Relaxed structures: amorphous SiO2/HfO2 with an oxide layer of 75% Ca and 25% Ge

Each slab has the added oxide between SiO2 below and HfO2 above. Learned potentials melted, quenched and relaxed it. DFT then relaxed only its middle, for up to 12 steps.

A slab (Ca6Ge2Hf24O106Si24), relaxed in r2SCAN:
162
Lattice="10.5 0 0 0 10.5 0 0 0 29" pbc="T T F"
O 5.556 5.339 5.45
O 2.915 6.08 5.477
O 3.831 10.454 5.489
O 4.749 7.971 5.571
O 6.627 9.704 5.593
O 1.243 9.675 5.724
O 7.293 3.114 6.002
Si 4.431 6.442 5.955
O 9.223 9.119 5.992
Si 5.069 9.499 6.029
O 1.045 4.351 6.111
O 0.517 7.113 6.109
Si 2.395 0.167 6.287
O 1.891 1.73 6.342
O 9.864 2.401 6.413
Si 6.113 4.17 6.448
Si 1.555 5.878 6.366
Si 0.204 8.68 6.5
Si 7.862 9.688 6.67
Si 0.844 2.901 6.847
O 4.822 3.277 6.921
Si 8.362 2.306 6.979
O 8.015 0.734 7.159
O 4.457 6.346 7.569
O 5.171 9.845 7.628
O 6.718 4.893 7.787
O 2.683 10.059 7.774
O 1.917 5.953 7.947
O 7.599 8.615 7.885
O 0.293 8.938 8.107
Si 4.509 2.993 8.5
O 8.348 3.036 8.45
O 0.941 3.118 8.46
Si 3.371 5.82 8.632
Si 4.021 10.445 8.61
O 3.85 1.557 8.699
Si 7.117 3.914 9.031
O 3.652 4.265 9.05
O 5.886 2.915 9.332
Si 7.56 8.627 9.496
O 10.278 6.888 9.624
Si 10.374 8.489 9.576
Si 0.532 3.103 9.999
O 3.455 6.666 10.033
O 8.99 9.148 10.026
O 6.545 9.742 9.993
O 7.262 7.174 10.116
O 4.019 9.903 10.108
O 10.157 4.385 10.297
O 7.449 4.663 10.384
O 10.424 1.667 10.568
O 0.891 9.086 10.659
Si 10.371 5.884 10.898
Si 5.349 9.637 11.061
O 1.729 3.022 11.251
Si 7.487 6.033 11.258
Si 3.795 7.217 11.521
O 5.149 8.076 11.488
O 1.197 6.013 11.703
O 9.054 6.169 11.841
Si 0.933 1.682 11.861
O 1.964 0.439 12.063
Si 1.478 9.368 12.088
O 5.58 0.129 12.237
O 2.772 8.411 12.208
O 6.667 5.953 12.594
O 3.701 6.283 12.824
Ca 2.148 4.695 13.046
O 0.219 1.956 13.276
O 0.7 9.115 13.495
Ca 4.186 0.799 13.646
Ca 8.105 5.909 14.225
Hf 2.897 7.753 14.309
O 1.348 6.312 14.519
O 4.116 9.252 14.575
Ge 0.928 1.931 14.932
O 2.561 1.434 14.953
O 1.045 3.676 15.09
O 5.467 1.47 15.431
O 5.466 4.262 15.36
O 3.956 6.549 15.491
Hf 0.022 9.149 15.455
Ca 6.145 9.219 15.506
O 6.576 6.808 15.612
O 9.64 7.309 15.826
O 0.059 0.711 15.854
Si 5.338 5.83 15.899
O 9.081 4.571 15.958
Hf 0.486 5.365 15.961
O 1.842 8.59 16.033
O 8.378 9.822 15.974
Si 5.639 2.849 16.184
Ca 3.203 0.575 16.96
O 6.957 2.95 17.142
O 4.497 2.767 17.477
O 5.044 5.654 17.509
O 4.802 9.36 17.466
O 2.246 5.288 17.567
Ca 3.458 7.47 17.587
O 10.208 9.214 17.644
Hf 8.763 0.293 17.665
O 1.954 2.542 17.663
O 9.559 2.221 17.848
O 10.19 5.75 17.835
Hf 8.902 7.484 17.786
Hf 8.598 4.075 17.912
Ge 3.044 3.809 18.283
O 7.646 5.99 18.255
O 7.594 8.851 18.404
O 7.036 0.749 18.67
O 1.833 0.363 18.985
Hf 5.872 2.304 19.139
Hf 5.804 9.46 19.126
Hf 0.636 2.152 19.186
O 1.919 7.545 19.224
Hf 5.961 5.656 19.255
Hf 0.817 9.245 19.335
Hf 0.946 5.743 19.357
O 7.07 3.882 19.491
O 4.452 4.076 19.576
O 5.001 7.515 19.605
O 9.831 0.401 19.659
O 4.687 0.638 19.697
O 1.904 3.929 19.719
O 9.866 4.029 19.654
O 9.839 7.5 19.673
O 0.499 2.263 21.335
O 5.749 2.263 21.333
O 0.5 5.764 21.337
O 5.75 5.765 21.335
O 0.503 9.258 21.34
O 5.751 9.261 21.336
O 3.223 2.272 21.529
O 8.472 2.262 21.527
O 3.221 5.774 21.531
O 8.473 5.766 21.531
O 3.223 9.269 21.53
O 8.474 9.263 21.53
Hf 4.338 0.519 21.817
Hf 9.588 0.514 21.818
Hf 4.337 4.022 21.817
Hf 9.588 4.015 21.818
Hf 4.34 7.521 21.819
Hf 9.592 7.515 21.823
Hf 1.752 2.27 22.919
Hf 7 2.263 22.918
Hf 1.752 5.77 22.923
Hf 7.003 5.764 22.92
Hf 1.755 9.268 22.924
Hf 7.003 9.263 22.92
O 0.457 0.52 23.293
O 2.898 0.521 23.342
O 5.705 0.518 23.292
O 8.148 0.513 23.342
O 0.456 4.02 23.293
O 2.899 4.021 23.343
O 5.706 4.018 23.291
O 8.148 4.012 23.341
O 0.461 7.514 23.298
O 5.711 7.515 23.293
O 8.152 7.515 23.348
O 2.904 7.522 23.35

A slab (Ca6Ge2Hf24O106Si24), relaxed in r2SCAN:
162
Lattice="10.5 0 0 0 10.5 0 0 0 29" pbc="T T F"
O 7.792 6.409 5.449
O 9.318 0.576 5.563
O 4.4 3.028 5.639
O 6.5 4.325 5.602
O 5.131 6.697 5.557
O 0.735 9.336 5.587
O 9.634 3.344 5.733
O 1.735 3.892 5.824
O 2.828 7.731 5.846
O 7.236 1.981 5.888
O 10.344 5.91 5.94
Si 6.416 5.857 6.024
Si 8.843 1.992 6.223
Si 5.953 2.95 6.204
O 9.013 8.357 6.203
Si 0.259 4.372 6.343
Si 9.833 9.723 6.299
Si 9.035 6.769 6.405
Si 2.049 9.017 6.444
Si 3.193 3.701 6.552
O 2.794 10.474 6.552
Si 3.943 6.858 6.66
O 3.531 5.275 7.033
O 3.059 2.506 7.675
O 6.294 5.914 7.653
O 9.304 1.963 7.792
O 5.747 2.725 7.793
Si 2.815 0.906 7.904
O 4.352 7.884 7.896
O 1.593 8.544 7.927
O 9.842 10.011 7.899
O 0.318 4.396 7.971
O 8.743 6.346 7.977
Si 10.226 0.905 8.626
O 1.346 0.961 8.595
O 3.918 0.04 8.79
Si 7.461 5.685 8.755
O 7.516 4.09 9.072
Si 6.361 2.957 9.249
Si 0.475 5.02 9.479
O 1.56 6.386 9.468
Si 1.525 8.056 9.451
Ca 4.145 6.327 9.574
O 6.822 6.45 10.033
Si 4.202 9.627 10.082
O 10.069 1.426 10.186
O 6.781 1.641 10.186
O 4.985 3.157 10.18
O 1.251 3.763 10.192
O 0.217 8.639 10.204
O 9.659 5.39 10.272
O 2.888 8.619 10.26
O 5.529 8.665 10.332
Si 0.738 2.413 10.999
Si 6.729 7.764 11.007
O 4.534 0.35 11.145
Si 5.303 1.763 11.058
O 8.19 8.451 11.125
Si 9.797 8.464 11.552
O 1.978 1.686 11.66
O 3.766 6.334 11.759
O 10.311 2.96 12.233
Ca 8.517 1.564 12.308
O 6.259 7.154 12.426
O 10.368 7.257 12.417
O 9.924 9.88 12.449
Ca 9.403 5.062 12.476
O 5.621 2.184 12.555
O 7.696 3.692 12.91
Si 4.88 6.354 12.921
O 5.262 4.789 13.237
Ca 2.11 7.112 13.273
Si 6.203 3.486 13.4
Ca 1.694 2.577 13.689
O 1.853 9.264 14.033
Ge 0.142 9.723 14.077
O 4.231 7.119 14.171
O 8.129 1.086 14.554
O 5.075 10.378 14.669
O 0.386 0.778 14.853
O 5.936 2.91 14.894
O 0.543 6.209 14.9
O 9.52 8.625 14.859
O 10.482 3.653 14.962
O 2.505 4.464 15.168
Hf 3.241 10.445 15.165
O 3.166 1.912 15.29
Hf 6.504 0.928 15.745
Si 0.987 4.776 15.654
O 8.366 6.066 15.693
Ge 9.783 7.152 15.784
Hf 9.611 2.053 15.883
Hf 4.325 3.57 16.058
O 5.732 5.349 16.083
Ca 5.141 7.776 16.108
O 3.464 9.325 16.719
Si 7.157 5.628 16.77
O 6.698 9.672 16.789
O 7.866 2.052 16.895
O 5.109 2.012 17.153
O 0.641 4.974 17.183
O 10.371 7.72 17.279
O 0.079 2.409 17.507
O 7.086 7.02 17.72
O 3.746 4.119 17.905
O 7.517 4.533 17.911
O 3.943 7.143 18.023
Hf 7.292 9.208 18.634
O 3.276 0.483 18.735
Hf 3.599 9.072 18.749
Hf 7.438 2.399 18.874
Hf 0.354 3.883 18.898
O 7.801 0.484 18.996
Hf 3.834 2.268 19.033
Hf 0.337 7.125 19.156
O 9.549 5.563 19.333
Hf 3.764 5.693 19.263
O 1.699 5.669 19.407
Hf 7.567 6.045 19.493
O 5.529 8.894 19.538
O 8.817 8.106 19.569
O 1.917 8.447 19.607
O 5.631 2.851 19.686
O 2.075 3.087 19.656
O 9.066 3.125 19.676
O 5.665 5.588 19.765
O 0.294 1.842 21.291
O 3.791 1.843 21.291
O 7.292 1.844 21.292
O 0.294 7.094 21.283
O 3.795 7.095 21.282
O 7.296 7.095 21.284
O 0.294 4.369 21.481
O 3.791 4.369 21.478
O 7.293 4.371 21.48
O 0.294 9.621 21.48
O 3.799 9.622 21.479
O 7.297 9.623 21.477
Hf 2.042 3.252 21.773
Hf 5.542 3.255 21.77
Hf 9.042 3.254 21.772
Hf 2.046 8.506 21.763
Hf 5.547 8.506 21.764
Hf 9.044 8.505 21.766
Hf 0.295 0.589 22.874
Hf 3.797 0.589 22.873
Hf 7.296 0.59 22.874
Hf 0.295 5.842 22.868
Hf 3.793 5.842 22.866
Hf 7.294 5.842 22.868
O 2.042 1.882 23.249
O 5.539 1.887 23.246
O 9.046 1.885 23.246
O 2.043 7.135 23.235
O 5.544 7.137 23.238
O 9.047 7.135 23.24
O 2.045 4.692 23.297
O 5.542 4.697 23.292
O 9.043 4.694 23.295
O 2.047 9.94 23.293
O 5.549 9.943 23.295
O 9.042 9.941 23.298

A slab (Ca6Ge2Hf24O106Si24), relaxed in r2SCAN:
162
Lattice="10.5 0 0 0 10.5 0 0 0 29" pbc="T T F"
O 3.676 7.601 5.372
O 3.082 10.198 5.506
O 5.307 5.463 5.588
O 2.122 2.226 5.669
O 2.661 4.949 5.663
O 0.123 4.007 5.864
O 5.762 9.239 5.879
Si 3.829 6.07 5.969
O 0.396 0.261 6.097
O 7.866 4.524 6.121
O 7.292 7.121 6.113
Si 4.127 9.036 6.051
Si 1.979 0.696 6.245
O 8.884 2.026 6.222
Si 1.704 3.715 6.226
O 8.358 9.813 6.176
Si 9.169 3.607 6.546
Si 6.698 5.622 6.468
Si 7.172 8.71 6.545
Si 9.377 0.523 6.674
O 3.804 6.419 7.552
O 4.008 9.13 7.668
O 2.336 0.606 7.84
O 1.901 3.538 7.828
O 6.119 5.39 8.02
O 9.402 3.874 8.132
O 7.287 8.563 8.179
O 9.405 0.626 8.301
O 8.967 6.445 8.415
Si 4.685 5.792 8.743
Si 3.455 10.267 8.664
Si 9.754 5.168 9.036
O 0.86 5.498 9.089
Si 8.414 7.812 9.089
O 4.608 0.813 9.186
Si 2.054 4.341 9.217
O 3.628 4.646 9.351
O 9.465 8.955 9.478
Si 8.846 10.48 9.618
O 7.265 0.194 9.752
O 2.722 9.481 9.903
O 4.971 6.7 9.992
Si 5.822 0.719 10.352
O 9.158 4.814 10.465
O 7.749 7.474 10.539
O 1.651 3.61 10.641
O 9.654 0.508 10.93
O 6.242 2.237 10.918
Si 2.346 9.218 11.433
O 5.331 10.309 11.547
O 0.703 8.937 11.691
Si 9.009 4.865 12.047
Ca 4.616 6.487 12.042
Si 7.931 7.637 12.128
Si 9.98 9.961 12.099
O 2.538 0.19 12.181
Si 1.481 3.91 12.227
Si 6.955 2.576 12.348
O 2.929 7.996 12.277
O 7.638 4.097 12.405
O 9.059 6.447 12.509
O 10.435 4.336 12.636
O 8.761 9.011 12.572
O 7.985 1.535 12.932
O 2.396 5.085 12.85
O 6.584 7.414 12.929
O 1.725 2.527 13.039
Ca 0.958 6.862 13.053
Si 1.642 0.958 13.279
O 0.124 0.342 13.358
O 5.64 2.64 13.396
Ca 4.726 0.404 13.474
O 2.503 0.629 14.635
O 5.121 5.094 14.594
Ca 8.413 1.095 14.948
Ge 5.687 3.476 14.975
O 6.23 0.277 15.131
O 8.367 5.574 15.147
Ca 6.522 6.711 15.062
O 0.788 6.174 15.311
Ca 2.896 4.936 15.399
O 7.218 3.005 15.762
O 4.819 8.487 15.759
O 4.237 2.973 15.853
O 7.511 8.618 15.943
O 0.891 2.147 16.008
Ge 9.756 5.821 16.025
Si 6.109 9.456 15.972
Si 1.775 0.786 16.1
O 0.894 9.962 16.337
O 2.837 1.09 17.321
O 3.095 6.429 17.258
O 9.495 7.094 17.349
O 9.779 4.563 17.394
O 9.253 1.923 17.626
O 5.905 1.698 17.722
O 2.39 3.937 17.675
O 5.839 4.244 17.75
O 6.128 6.952 17.654
O 6.011 9.583 17.65
Hf 0.568 2.952 17.842
Hf 4.264 7.959 17.811
Hf 0.587 8.519 17.792
O 9.33 9.59 17.826
Hf 4.212 2.844 17.916
Hf 7.477 2.925 17.87
Hf 7.753 8.237 18.011
O 2.542 8.996 17.965
O 0.866 6.75 19.039
Hf 2.586 5.522 19.066
Hf 2.559 0.135 19.201
Hf 9.398 0.501 19.227
O 0.803 1.443 19.15
Hf 6.031 5.604 19.202
Hf 9.615 5.657 19.216
Hf 5.912 0.371 19.267
O 7.899 6.75 19.421
O 4.11 1.46 19.473
O 7.643 1.519 19.488
O 7.83 4.229 19.498
O 4.269 6.708 19.468
O 0.634 4.206 19.63
O 4.183 4.172 19.62
O 4.325 9.418 19.625
O 0.664 9.478 19.608
O 7.624 9.469 19.669
O 2.479 0.092 21.302
O 5.979 0.095 21.297
O 9.47 0.094 21.299
O 2.481 5.344 21.306
O 5.984 5.346 21.308
O 9.473 5.345 21.31
O 2.484 2.815 21.495
O 5.981 2.818 21.5
O 9.479 2.818 21.498
O 2.483 8.065 21.498
O 5.985 8.064 21.501
O 9.482 8.064 21.498
Hf 0.732 3.932 21.787
Hf 4.232 3.931 21.789
Hf 7.73 3.935 21.792
Hf 0.731 9.18 21.783
Hf 4.234 9.179 21.782
Hf 7.732 9.181 21.782
Hf 2.482 1.342 22.885
Hf 5.98 1.34 22.885
Hf 9.478 1.344 22.884
Hf 2.483 6.594 22.89
Hf 5.984 6.594 22.895
Hf 9.481 6.595 22.894
O 0.724 0.047 23.255
O 4.234 0.045 23.255
O 7.727 0.048 23.256
O 0.733 2.488 23.307
O 4.229 2.487 23.314
O 7.73 2.49 23.314
O 0.733 5.297 23.262
O 4.232 5.297 23.264
O 7.729 5.298 23.272
O 0.732 7.74 23.312
O 4.233 7.739 23.312
O 7.735 7.742 23.317

A slab (Ca6Ge2Hf24O106Si24), relaxed in r2SCAN:
162
Lattice="10.5 0 0 0 10.5 0 0 0 28" pbc="T T F"
O 2.317 4.683 5.032
O 4.77 3.497 5.225
O 10.159 4.002 5.194
O 4.715 6.122 5.302
O 7.372 3.883 5.584
Si 3.841 4.795 5.624
O 1.594 2.268 5.805
Si 1.159 3.825 5.82
O 6.919 7.622 5.836
O 6.469 1.469 6.057
Si 6.066 3.047 6.108
Si 8.874 3.632 6.146
O 2.811 0.039 6.178
O 8.157 9.908 6.178
Si 5.41 7.195 6.312
O 8.982 2.022 6.439
O 4.389 8.449 6.38
O 9.612 7.793 6.592
Si 7.846 0.887 6.735
Si 8.081 8.376 6.72
Si 2.26 1.358 6.954
Si 3.17 9.232 7.071
O 3.602 4.779 7.223
O 1.856 8.238 7.238
O 1.033 4.197 7.407
O 8.996 4.578 7.468
O 5.712 3.369 7.68
Si 0.318 7.854 7.713
O 3.384 2.216 7.766
O 5.585 6.609 7.827
O 1.217 0.791 8.057
Si 4.162 3.597 8.165
O 7.768 0.681 8.32
Si 10.361 4.846 8.321
O 7.567 8.204 8.279
O 3.718 9.927 8.447
O 0.245 6.421 8.487
O 10.392 9.069 8.689
Si 6.387 7.38 9.029
Si 0.551 10.459 9.283
O 4.153 4.068 9.655
Si 8.247 1.211 9.751
O 10.296 4.231 9.796
O 5.431 8.439 9.756
O 9.819 0.873 9.891
Si 4.026 9.215 9.919
O 6.757 6.235 10.113
O 8.163 2.775 10.186
O 2.963 8.108 10.488
O 1.416 10.246 10.584
O 7.339 0.398 10.789
Si 9.286 3.688 10.948
O 4.327 10.286 11.101
Si 4.384 4.47 11.162
O 8.204 8.312 11.256
O 3.952 5.965 11.467
O 8.485 4.962 11.631
Si 6.993 5.605 11.571
O 5.917 4.33 11.697
Si 2.794 7.059 11.723
Si 7.787 9.721 11.809
O 3.369 3.471 11.918
O 1.319 6.497 11.942
Ca 10.26 8.178 12.128
O 10.13 3.09 12.17
Ca 0.549 0.919 12.269
Si 4.981 10.457 12.559
O 9.035 10.236 12.747
O 5.057 1.586 12.769
O 6.426 9.76 12.816
O 6.71 6.427 12.951
Si 3.73 2.48 13.109
O 3.268 7.673 13.198
Ca 0.349 5.007 13.398
O 1.258 9.486 13.436
O 2.334 1.832 13.607
O 3.987 10 13.751
O 9.418 6.743 13.925
Si 2.671 9.045 13.969
Ca 6.466 3.077 14.406
O 4.202 3.296 14.438
Ge 7.781 6.544 14.404
Ca 8.08 9.944 14.745
O 7.308 5.041 15.232
Ca 4.623 7.083 15.168
O 7.023 7.938 15.23
O 7.267 1.329 15.336
O 1.495 4.391 15.329
Hf 2.544 2.661 15.525
O 2.755 8.587 15.532
O 2.945 0.978 16.567
O 5.995 3.109 17.019
O 3.475 3.687 16.987
O 0.618 6.616 17.023
O 3.165 6.541 17.1
O 5.806 6.562 17.082
O 8.464 9.901 17.052
O 5.877 9.993 17.094
O 1.018 2.704 17.227
O 8.513 3.111 17.167
O 8.366 6.58 17.213
Hf 7.104 1.353 17.293
Hf 1.809 4.934 17.319
Hf 1.769 8.222 17.31
O 0.855 10.109 17.283
Hf 7.183 4.807 17.381
Hf 7.066 8.262 17.448
Ge 1.689 1.123 17.86
Hf 4.554 3.169 18.593
Hf 9.778 3.004 18.675
O 0.342 4.764 18.728
Hf 4.489 6.524 18.658
Hf 9.732 6.538 18.65
Hf 9.7 9.989 18.67
Hf 4.596 10.099 18.662
O 5.571 1.368 18.816
O 3.072 8.54 18.849
O 5.666 4.831 18.882
O 0.326 8.264 18.878
O 5.603 8.3 18.947
O 8.335 1.259 19.04
O 0.336 1.227 19.092
O 3.027 1.252 19.079
O 8.35 4.805 19.116
O 3.07 4.87 19.126
O 8.3 8.329 19.122
O 4.207 3.073 20.762
O 9.457 3.07 20.765
O 4.202 6.58 20.759
O 9.454 6.569 20.764
O 4.208 10.071 20.757
O 9.46 10.064 20.765
O 1.681 3.073 20.953
O 6.934 3.071 20.959
O 1.678 6.573 20.953
O 6.929 6.571 20.956
O 1.683 10.072 20.952
O 6.934 10.071 20.958
Hf 2.799 1.322 21.242
Hf 2.795 4.825 21.244
Hf 8.046 4.823 21.249
Hf 2.798 8.323 21.241
Hf 8.047 8.321 21.249
Hf 8.049 1.32 21.251
Hf 0.214 3.07 22.346
Hf 5.462 3.07 22.346
Hf 0.212 6.571 22.345
Hf 5.459 6.572 22.344
Hf 0.217 10.068 22.345
Hf 5.462 10.07 22.343
O 4.17 1.323 22.714
O 9.423 1.323 22.72
O 4.167 4.827 22.715
O 9.42 4.823 22.719
O 4.169 8.327 22.715
O 9.42 8.32 22.722
O 1.363 1.32 22.766
O 6.61 1.32 22.771
O 1.36 4.822 22.768
O 6.607 4.822 22.772
O 1.362 8.321 22.768
O 6.61 8.319 22.771

A slab (Ca6Ge2Hf24O106Si24), relaxed in r2SCAN:
162
Lattice="10.5 0 0 0 10.5 0 0 0 29" pbc="T T F"
O 1.498 8.148 5.286
O 4.139 8.991 5.416
O 9.318 9.075 5.388
O 3.448 6.298 5.706
O 6.758 9.815 5.655
Si 2.994 7.885 5.889
Si 0.307 8.926 6.077
O 0.81 10.486 6.181
Si 5.265 9.789 6.342
Si 8.231 9.89 6.314
O 5.073 0.924 6.516
O 8.931 0.849 6.706
O 4.364 3.748 6.747
O 0.397 2.699 6.958
Si 3.603 5.219 6.967
Si 0.012 1.104 7.069
Si 4.455 2.186 7.353
O 2.082 4.79 7.397
O 2.825 8.132 7.497
O 10.45 8.149 7.496
O 2.952 1.601 7.552
O 5.263 8.869 7.719
O 8.076 9.159 7.747
Si 1.056 3.74 8.067
O 4.382 6.175 8.075
O 8.307 6.559 8.166
Si 9.045 8.014 8.325
Si 4.171 7.804 8.355
O 0.596 0.721 8.567
O 5.297 2.321 8.752
Si 2.056 1.378 8.885
O 6.665 4.502 8.867
O 10.365 4.466 8.874
O 1.808 2.932 9.275
Si 7.425 5.876 9.376
Si 5.983 3.361 9.789
O 4.168 8.138 9.916
O 9.376 8.091 9.877
O 2.7 0.555 10.141
O 6.371 6.84 10.123
Si 9.882 4.528 10.389
O 8.538 5.411 10.454
O 6.985 2.424 10.713
O 9.535 3.015 10.812
O 4.911 3.996 10.799
O 1.114 9.018 10.923
Si 5.316 7.705 11.063
Si 10.103 8.559 11.199
Ca 4.896 0.393 11.433
O 0.46 5.163 11.413
Si 1.946 10.322 11.478
Si 8.242 2.727 11.73
O 5.928 8.985 11.762
O 9.183 9.723 11.832
O 0.771 0.859 11.981
O 4.383 6.817 12.067
Si 4.534 3.676 12.382
O 10.033 7.42 12.376
O 3.1 9.934 12.48
O 7.963 4.015 12.635
Si 9.878 0.435 12.725
O 8.662 1.517 12.694
O 4.572 2.147 12.687
O 3.179 4.526 12.734
Si 0.406 6.087 12.723
O 7.314 6.67 12.951
Si 3.428 6.092 13.128
O 1.863 6.659 13.13
O 5.548 4.596 13.306
Si 7.054 5.173 13.321
Ca 8.331 8.423 13.87
O 10.346 5.364 14.068
O 10.121 10.295 14.14
O 3.815 6.443 14.662
Ca 3.76 9.155 14.73
O 7.38 5.031 14.932
O 3.079 0.713 15.229
Ge 9.072 5.195 15.347
Ca 1.708 6.338 15.699
Ca 0.883 0.196 15.88
Ge 3.615 2.168 15.92
O 9.175 6.877 15.852
Ca 5.306 5.328 15.998
O 8.42 9.435 15.998
O 5.164 2.979 16.05
O 9.376 3.714 16.125
O 2.001 8.542 16.065
O 5.737 9.179 16.127
O 2.262 3.264 16.154
Si 7.049 9.919 16.694
O 6.917 0.882 17.398
Hf 9.255 8.053 17.527
O 6.564 6.512 17.58
O 3.722 6.941 17.747
O 0.526 6.962 17.702
O 3.706 1.708 17.781
O 0.348 1.775 17.778
O 0.199 9.53 17.867
O 7.269 3.901 17.983
O 3.878 4.264 18.04
Hf 9.238 3.179 18.09
O 0.411 4.371 18.067
Hf 2.072 8.335 18.133
O 7.34 9.052 18.147
O 3.781 9.494 18.058
Hf 5.495 2.923 18.2
Hf 2.019 3.07 18.245
Hf 5.379 8.117 18.252
O 8.909 6.806 19.105
O 8.855 1.584 19.333
Hf 7.165 5.58 19.322
Hf 0.2 0.414 19.424
Hf 7.315 0.229 19.487
Hf 3.748 0.413 19.466
Hf 3.741 5.686 19.485
Hf 0.284 5.796 19.458
O 5.562 1.526 19.611
O 2.019 1.59 19.672
O 2.042 6.884 19.689
O 9.045 4.371 19.84
O 5.466 6.836 19.808
O 2.061 4.349 19.922
O 5.544 4.276 19.879
O 5.521 9.523 19.894
O 1.937 9.596 19.85
O 9.057 9.645 19.965
O 0.269 0.238 21.567
O 3.754 0.23 21.562
O 7.274 0.232 21.567
O 0.27 5.487 21.562
O 3.77 5.483 21.565
O 7.252 5.486 21.567
O 3.763 2.954 21.749
O 0.264 2.964 21.765
O 7.258 2.96 21.755
O 0.269 8.21 21.754
O 3.767 8.206 21.756
O 7.27 8.21 21.764
Hf 2.017 4.077 22.046
Hf 5.509 4.079 22.05
Hf 9.011 4.075 22.047
Hf 2.018 9.328 22.048
Hf 5.517 9.321 22.046
Hf 9.02 9.329 22.054
Hf 3.761 1.49 23.143
Hf 7.261 1.493 23.145
Hf 0.269 6.743 23.145
Hf 3.766 6.739 23.149
Hf 0.265 1.491 23.151
Hf 7.265 6.739 23.151
O 2.013 0.199 23.523
O 5.511 0.199 23.51
O 9.019 0.201 23.525
O 2.018 5.45 23.517
O 5.511 5.447 23.528
O 9.014 5.45 23.514
O 2.018 2.642 23.574
O 5.508 2.64 23.574
O 9.007 2.64 23.573
O 2.016 7.892 23.575
O 5.515 7.889 23.576
O 9.021 7.89 23.577

A slab (Ca6Ge2Hf24O106Si24), relaxed in r2SCAN:
162
Lattice="10.5 0 0 0 10.5 0 0 0 29" pbc="T T F"
O 9.98 6.447 5.49
O 8.835 9.25 5.511
O 1.002 4.284 5.836
O 8.344 1.584 5.917
Si 9.176 7.733 6.128
O 8.813 4.104 6.231
O 4.013 0.08 6.291
O 3.7 4.014 6.253
Si 10.143 5.045 6.33
O 7.734 7.048 6.32
O 5.351 8.254 6.284
Si 8.335 0.041 6.439
O 2.123 1.965 6.357
O 6.27 3.27 6.502
Si 2.203 3.553 6.662
O 1.362 9.98 6.715
Si 7.845 2.907 6.753
O 6.756 10.362 6.779
Si 2.582 0.539 6.944
O 5.545 5.747 6.872
Si 5.262 9.753 6.908
Si 6.294 7.138 7.001
Si 5.084 4.227 7.07
O 10.095 8.07 7.425
O 9.394 0.018 7.695
Si 0.196 9.522 7.78
O 10.331 5.324 7.933
O 1.98 3.914 8.25
O 7.871 2.614 8.367
O 2.798 0.661 8.543
O 6.611 7.559 8.549
O 4.989 9.603 8.495
O 4.756 4.007 8.639
Si 0.583 4.335 8.979
O 10.26 2.956 9.152
O 0.914 9.46 9.229
Si 6.003 8.775 9.466
Si 8.774 2.749 9.704
Si 2.007 0.005 9.794
O 7.286 9.672 9.876
Si 5.05 4.536 10.108
O 6.562 4.964 10.264
O 0.979 5.005 10.434
O 1.171 1.123 10.627
O 8.399 1.454 10.576
O 4.163 5.799 10.579
O 8.796 4.041 10.66
O 2.973 9.743 10.805
O 5.227 8.438 10.864
Si 7.279 0.368 10.994
O 5.722 0.961 10.972
O 4.681 3.361 11.136
Si 7.643 4.825 11.479
Si 3.928 8.882 11.768
Si 4.791 1.96 11.863
Si 1.229 4.777 12.028
O 8.072 6.224 12.019
Si 1.526 1.719 12.068
Si 3.859 6.081 12.146
O 3.165 1.664 12.15
O 3.119 7.525 12.203
O 0.926 3.19 12.344
O 7.681 10.222 12.389
O 7.149 3.739 12.588
O 2.758 4.971 12.566
Ca 8.548 8.153 12.566
O 0.401 5.882 12.925
O 5.158 6.138 13.116
O 4.222 9.591 13.178
O 1.049 0.687 13.256
O 5.353 1.86 13.36
O 0.253 8.66 13.856
Ca 6.271 10.205 14.101
O 6.933 7.982 14.188
Ca 3.338 0.956 14.345
Hf 6.619 3.292 14.402
Si 6.091 6.62 14.408
Ge 0.51 6.895 14.371
Si 0.457 10.216 14.455
O 7.032 5.357 14.875
O 9.545 0.199 15.072
O 4.76 3.759 15.067
O 9.457 6.685 15.136
O 6.91 1.513 15.339
O 1.837 6.725 15.444
Ca 3.462 8.413 15.367
O 8.56 3.379 15.505
O 5.047 6.817 15.647
O 1.622 10.248 15.599
O 2.172 2.38 15.733
O 4.631 10.422 15.827
Ge 3.46 3.484 16.131
Hf 8.668 5.171 16.263
Ca 8.779 8.646 16.295
Hf 8.649 1.477 16.573
Hf 5.641 0.932 17.184
O 3.031 4.82 17.152
O 7.476 10.392 17.152
O 7.099 7.673 17.312
Hf 1.366 1.123 17.372
O 10.368 2.497 17.366
O 0.299 7.894 17.414
O 4.122 2.465 17.46
O 10.344 5.195 17.513
O 3.503 7.623 17.568
O 7.132 2.354 17.719
O 7.303 5.148 17.697
Hf 1.674 6.458 17.725
Hf 5.546 6.633 17.674
O 10.109 0.076 17.786
O 2.092 10.24 18.61
O 5.046 10.303 18.675
O 5.143 5.033 18.923
Hf 0.175 3.778 18.971
Hf 0.174 9.025 19.032
Ca 7.084 9.148 19.029
Hf 6.898 3.733 19.104
Hf 3.581 3.803 19.078
Hf 3.629 8.977 19.111
O 1.794 2.469 19.193
O 1.819 5.079 19.274
O 5.285 7.736 19.491
O 1.817 7.79 19.546
O 8.846 3.131 19.584
O 9.01 8.134 19.576
O 5.278 2.621 19.665
O 0.095 3.825 21.207
O 3.593 3.823 21.21
O 7.098 3.828 21.212
O 0.1 9.074 21.219
O 3.608 9.077 21.218
O 7.104 9.079 21.222
O 0.1 1.3 21.401
O 3.599 1.301 21.407
O 7.1 1.304 21.414
O 0.1 6.553 21.405
O 3.599 6.554 21.405
O 7.099 6.554 21.412
Hf 1.849 2.418 21.691
Hf 5.349 2.419 21.698
Hf 8.851 2.419 21.695
Hf 1.85 7.67 21.7
Hf 5.351 7.671 21.704
Hf 8.851 7.673 21.705
Hf 0.097 5.083 22.79
Hf 3.596 5.083 22.791
Hf 7.098 5.084 22.796
Hf 0.102 10.337 22.797
Hf 3.601 10.335 22.799
Hf 7.101 10.337 22.803
O 1.848 0.987 23.223
O 5.348 0.987 23.227
O 8.855 0.988 23.224
O 1.846 3.794 23.16
O 5.347 3.794 23.165
O 8.848 3.795 23.164
O 1.848 6.233 23.221
O 5.345 6.233 23.227
O 8.85 6.234 23.225
O 1.853 9.045 23.169
O 5.351 9.047 23.174
O 8.851 9.046 23.177
